Relaxed structures from a DFT study of these cases:
- the reaction Rh(HCOO)* + HCOOH(g) → Rh(HCOO)2* + 0.5 H2(g) at the added Rh atom (originally bonded to 3 Rh) on Rh(111) with an adatom
- the reaction Rh(HCOO)2* → Rh(HCOO)2(g) at the added Rh atom (originally bonded to 3 Rh) on Rh(111) with an adatom
- the reaction Rh* + 2 HCOOH(g) → Rh(HCOO)2(g) + H2(g) at the added Rh atom (originally bonded to 3 Rh) on Rh(111) with an adatom
- the etch reaction Rh(s) + 2 HCOOH(g) → Rh(HCOO)2(g) + H2(g) of bulk Rh (Fm-3m)
- the added Rh atom (originally bonded to 3 Rh) carrying 2 HCOO on Rh(111) with an adatom
- the added Rh atom (originally bonded to 3 Rh) carrying 1 HCOO on Rh(111) with an adatom

They can include metastable forms and reference structures, such as a clean host or a free molecule. Learned potentials proposed many of the starting structures, and made any amorphous part.

A slab (2 C, 2 H, 4 O and 76 Rh atoms, net moment 3.6 μB), relaxed in r2SCAN+rVV10 with the first 25 atoms held:
84
Lattice="13.3927 0 0 6.6964 11.5985 0 0 0 25" pbc="T T F"
Rh 1.339 0.773 6
Rh 4.018 0.773 6
Rh 6.696 0.773 6
Rh 9.375 0.773 6
Rh 12.053 0.773 6
Rh 2.678 3.093 6
Rh 5.357 3.093 6
Rh 8.036 3.093 6
Rh 10.714 3.093 6
Rh 13.393 3.093 6
Rh 4.018 5.413 6
Rh 6.696 5.413 6
Rh 9.375 5.413 6
Rh 12.053 5.413 6
Rh 14.732 5.413 6
Rh 5.357 7.732 6
Rh 8.036 7.732 6
Rh 10.714 7.732 6
Rh 13.393 7.732 6
Rh 16.071 7.732 6
Rh 6.696 10.052 6
Rh 9.375 10.052 6
Rh 12.053 10.052 6
Rh 14.732 10.052 6
Rh 17.411 10.052 6
Rh 2.677 1.543 8.127
Rh 13.39 1.548 8.135
Rh 5.371 1.559 8.143
Rh 10.716 1.561 8.139
Rh 4.02 3.868 8.127
Rh 9.382 3.862 8.148
Rh 12.042 3.857 8.139
Rh 14.733 3.862 8.132
Rh 5.358 6.185 8.128
Rh 13.393 6.182 8.127
Rh 16.074 6.188 8.133
Rh 6.696 8.502 8.127
Rh 9.371 8.488 8.143
Rh 12.052 8.502 8.125
Rh 14.738 8.502 8.134
Rh 17.41 8.501 8.133
Rh 8.037 10.828 8.127
Rh 10.71 10.828 8.125
Rh 13.395 10.828 8.125
Rh 16.074 10.827 8.127
Rh 18.754 10.827 8.132
Rh 8.031 1.564 8.157
Rh 6.704 3.855 8.161
Rh 8.049 6.184 8.161
Rh 10.697 6.181 8.157
Rh 2.676 0.002 10.262
Rh 9.379 2.208 10.308
Rh 1.342 2.319 10.27
Rh 3.999 2.315 10.258
Rh 12.057 2.318 10.284
Rh 2.684 4.633 10.263
Rh 5.334 4.643 10.264
Rh 13.411 4.635 10.268
Rh 7.963 4.681 10.271
Rh 10.813 4.692 10.308
Rh 6.682 6.977 10.264
Rh 12.08 6.971 10.261
Rh 14.737 6.96 10.267
Rh 17.403 6.963 10.272
Rh 5.366 9.277 10.263
Rh 8.03 9.297 10.257
Rh 10.721 9.29 10.252
Rh 13.387 9.282 10.256
Rh 16.073 9.274 10.266
Rh 6.698 11.596 10.27
Rh 12.047 11.586 10.253
Rh 14.735 11.569 10.261
Rh 17.423 11.584 10.268
Rh 6.702 2.316 10.365
Rh 9.38 6.956 10.365
Rh 9.304 3.907 12.101
O 6.426 2.051 12.416
O 9.471 7.328 12.416
C 7.103 2.325 13.443
C 9.572 6.604 13.442
O 8.173 2.966 13.557
O 9.552 5.358 13.557
H 6.679 1.942 14.384
H 9.691 7.162 14.384

A slab (2 C, 2 H, 4 O and 76 Rh atoms, net moment 0.4 μB), relaxed in r2SCAN+rVV10 with the first 25 atoms held:
84
Lattice="13.3927 0 0 6.6964 11.5985 0 0 0 25" pbc="T T F"
Rh 1.339 0.773 6
Rh 4.018 0.773 6
Rh 6.696 0.773 6
Rh 9.375 0.773 6
Rh 12.053 0.773 6
Rh 2.678 3.093 6
Rh 5.357 3.093 6
Rh 8.036 3.093 6
Rh 10.714 3.093 6
Rh 13.393 3.093 6
Rh 4.018 5.413 6
Rh 6.696 5.413 6
Rh 9.375 5.413 6
Rh 12.053 5.413 6
Rh 14.732 5.413 6
Rh 5.357 7.732 6
Rh 8.036 7.732 6
Rh 10.714 7.732 6
Rh 13.393 7.732 6
Rh 16.071 7.732 6
Rh 6.696 10.052 6
Rh 9.375 10.052 6
Rh 12.053 10.052 6
Rh 14.732 10.052 6
Rh 17.411 10.052 6
Rh 2.678 1.544 8.118
Rh 5.362 1.549 8.123
Rh 13.388 1.55 8.122
Rh 8.052 1.568 8.144
Rh 10.697 1.568 8.145
Rh 4.016 3.866 8.12
Rh 6.701 3.871 8.125
Rh 12.048 3.871 8.125
Rh 14.734 3.866 8.12
Rh 5.358 6.186 8.126
Rh 13.391 6.187 8.126
Rh 16.071 6.192 8.127
Rh 6.699 8.502 8.126
Rh 9.374 8.478 8.134
Rh 12.05 8.502 8.125
Rh 14.732 8.513 8.131
Rh 17.41 8.512 8.131
Rh 8.034 10.819 8.127
Rh 10.715 10.819 8.127
Rh 13.398 10.834 8.135
Rh 16.072 10.837 8.128
Rh 18.744 10.835 8.135
Rh 9.374 3.851 8.185
Rh 8.053 6.184 8.165
Rh 10.696 6.185 8.165
Rh 2.678 0.002 10.25
Rh 10.722 9.289 10.249
Rh 0.008 0.004 10.257
Rh 5.349 0.004 10.257
Rh 8.016 0.002 10.257
Rh 10.734 0.002 10.257
Rh 1.355 2.316 10.254
Rh 4.003 2.316 10.255
Rh 6.662 2.327 10.257
Rh 12.089 2.327 10.257
Rh 2.679 4.64 10.253
Rh 5.321 4.638 10.257
Rh 13.429 4.638 10.257
Rh 7.904 4.659 10.267
Rh 10.846 4.658 10.267
Rh 6.664 6.978 10.263
Rh 12.086 6.978 10.264
Rh 14.744 6.968 10.259
Rh 17.399 6.968 10.258
Rh 8.028 9.289 10.25
Rh 13.395 9.284 10.257
Rh 16.072 9.287 10.257
Rh 18.748 9.284 10.257
Rh 9.376 2.346 10.436
Rh 9.375 6.922 10.436
Rh 9.374 4.566 12.188
O 9.374 1.41 12.344
O 9.371 7.768 12.374
C 9.376 1.978 13.465
C 9.368 7.168 13.477
O 9.379 3.213 13.7
O 9.367 5.926 13.684
H 9.376 1.322 14.346
H 9.365 7.8 14.375

A slab (2 C, 2 H, 4 O and 76 Rh atoms, net moment 0.8 μB), relaxed in r2SCAN+rVV10 with the first 25 atoms held:
84
Lattice="13.3927 0 0 6.6964 11.5985 0 0 0 25" pbc="T T F"
Rh 1.339 0.773 6
Rh 4.018 0.773 6
Rh 6.696 0.773 6
Rh 9.375 0.773 6
Rh 12.053 0.773 6
Rh 2.678 3.093 6
Rh 5.357 3.093 6
Rh 8.036 3.093 6
Rh 10.714 3.093 6
Rh 13.393 3.093 6
Rh 4.018 5.413 6
Rh 6.696 5.413 6
Rh 9.375 5.413 6
Rh 12.053 5.413 6
Rh 14.732 5.413 6
Rh 5.357 7.732 6
Rh 8.036 7.732 6
Rh 10.714 7.732 6
Rh 13.393 7.732 6
Rh 16.071 7.732 6
Rh 6.696 10.052 6
Rh 9.375 10.052 6
Rh 12.053 10.052 6
Rh 14.732 10.052 6
Rh 17.411 10.052 6
Rh 5.351 1.548 8.137
Rh 8.03 1.547 8.135
Rh 4.015 3.853 8.146
Rh 6.7 3.865 8.135
Rh 9.378 3.866 8.121
Rh 14.733 3.866 8.129
Rh 5.354 6.182 8.126
Rh 8.036 6.171 8.149
Rh 13.393 6.179 8.129
Rh 16.071 6.178 8.133
Rh 6.7 8.504 8.126
Rh 9.374 8.5 8.124
Rh 12.045 8.499 8.131
Rh 14.728 8.5 8.127
Rh 17.41 8.503 8.127
Rh 8.037 10.834 8.125
Rh 10.706 10.82 8.123
Rh 13.387 10.818 8.125
Rh 16.071 10.826 8.122
Rh 18.75 10.834 8.125
Rh 2.693 1.56 8.169
Rh 10.716 1.56 8.158
Rh 13.374 1.563 8.161
Rh 12.048 3.866 8.154
Rh 10.715 6.164 8.162
Rh 5.345 4.681 10.245
Rh 12.048 11.559 10.247
Rh 1.342 2.32 10.267
Rh 6.683 2.299 10.256
Rh 9.332 2.29 10.265
Rh 12.045 2.321 10.345
Rh 8.03 4.646 10.295
Rh 10.711 4.654 10.311
Rh 13.416 4.652 10.263
Rh 16.067 4.65 10.269
Rh 6.698 6.967 10.26
Rh 9.367 6.967 10.263
Rh 12.055 6.965 10.264
Rh 14.732 6.962 10.261
Rh 17.412 6.97 10.26
Rh 8.028 9.283 10.261
Rh 10.71 9.273 10.266
Rh 13.392 9.266 10.26
Rh 16.071 9.271 10.254
Rh 18.748 9.28 10.256
Rh 6.693 11.587 10.26
Rh 9.366 11.583 10.266
Rh 14.729 11.563 10.253
Rh 17.399 11.577 10.256
Rh 4.03 2.311 10.356
O 6.681 2.482 12.375
O 11.795 2.481 12.439
O 10.417 4.305 12.407
O 4.441 2.427 12.489
Rh 8.573 3.363 12.459
C 5.56 2.566 13.001
C 10.982 3.264 12.968
H 5.625 2.758 14.08
H 10.818 3.179 14.051

A molecule (2 C, 2 H, 4 O and 1 Rh atoms, net moment 1 μB), relaxed in r2SCAN+rVV10:
9
pbc="F F F"
Rh 0.001 0 0.001
O 1.511 -0.403 -1.36
C 1.283 -1.641 -1.226
O 0.364 -1.993 -0.431
H 1.864 -2.385 -1.782
O -0.365 1.994 0.431
C -1.284 1.641 1.226
O -1.51 0.403 1.36
H -1.866 2.384 1.781

A molecule (2 C, 2 H, 4 O and 1 Rh atoms, net moment 3 μB), relaxed in r2SCAN+rVV10:
9
pbc="F F F"
Rh 0.744 -0.118 0.144
O -0.727 -1.138 -1.222
C -0.329 -2.217 -0.732
O 0.583 -2.215 0.157
H -0.755 -3.174 -1.057
O 1.229 1.929 0.187
C 0.105 2.253 0.689
O -0.744 1.37 0.944
H -0.105 3.31 0.891
